Relaxed structures: Mn6N

In Mn6N, every Mn atom was replaced by V or Co. Each began in the structure of Mn6N, and the atoms and the lattice relaxed within its symmetry.

Mn6N (P-31m), relaxed in r2SCAN-L (VASP):
{"group": "P-31m", "cell": {"a": 4.44, "c": 4.085}, "sites": [["Mn", "6k", 0, 0.3476, 0.2576], ["N", "1a", 0, 0, 0]]}

Co6N (P-31m), spin-polarized, relaxed in r2SCAN (our DFT code):
{"group": "P-31m", "cell": {"a": 4.459, "c": 4.173}, "sites": [["Co", "6k", 0, 0.3458, 0.2638], ["N", "1a", 0, 0, 0]]}

Co6N (P-31m), spin-polarized, relaxed in LDA (VASP):
{"group": "P-31m", "cell": {"a": 4.307, "c": 4.113}, "sites": [["Co", "6k", 0, 0.3418, 0.2597], ["N", "1a", 0, 0, 0]]}

Co6N (P-31m), spin-polarized, relaxed in r2SCAN-L (VASP):
{"group": "P-31m", "cell": {"a": 4.446, "c": 4.171}, "sites": [["Co", "6k", 0, 0.3444, 0.2609], ["N", "1a", 0, 0, 0]]}

Co6N (P-31m), spin-polarized, relaxed in HSE06 (our DFT code):
{"group": "P-31m", "cell": {"a": 4.747, "c": 4.139}, "sites": [["Co", "6k", 0, 0.3431, 0.2516], ["N", "1a", 0, 0, 0]]}

V6N (P-31m), held on the lattice of Mn6N, relaxed in r2SCAN (our DFT code):
{"group": "P-31m", "cell": {"a": 4.416, "c": 4.062}, "sites": [["N", "1a", 0, 0, 0], ["V", "6k", 0, 0.3458, 0.2582]]}

V6N (P-31m), held on the lattice of Mn6N, relaxed in r2SCAN-L (VASP):
{"group": "P-31m", "cell": {"a": 4.44, "c": 4.085}, "sites": [["N", "1a", 0, 0, 0], ["V", "6k", 0, 0.3457, 0.2582]]}

V6N (P-31m), held on the lattice of Mn6N, relaxed in HSE06 (our DFT code):
{"group": "P-31m", "cell": {"a": 4.391, "c": 3.979}, "sites": [["N", "1a", 0, 0, 0], ["V", "6k", 0, 0.3465, 0.2575]]}
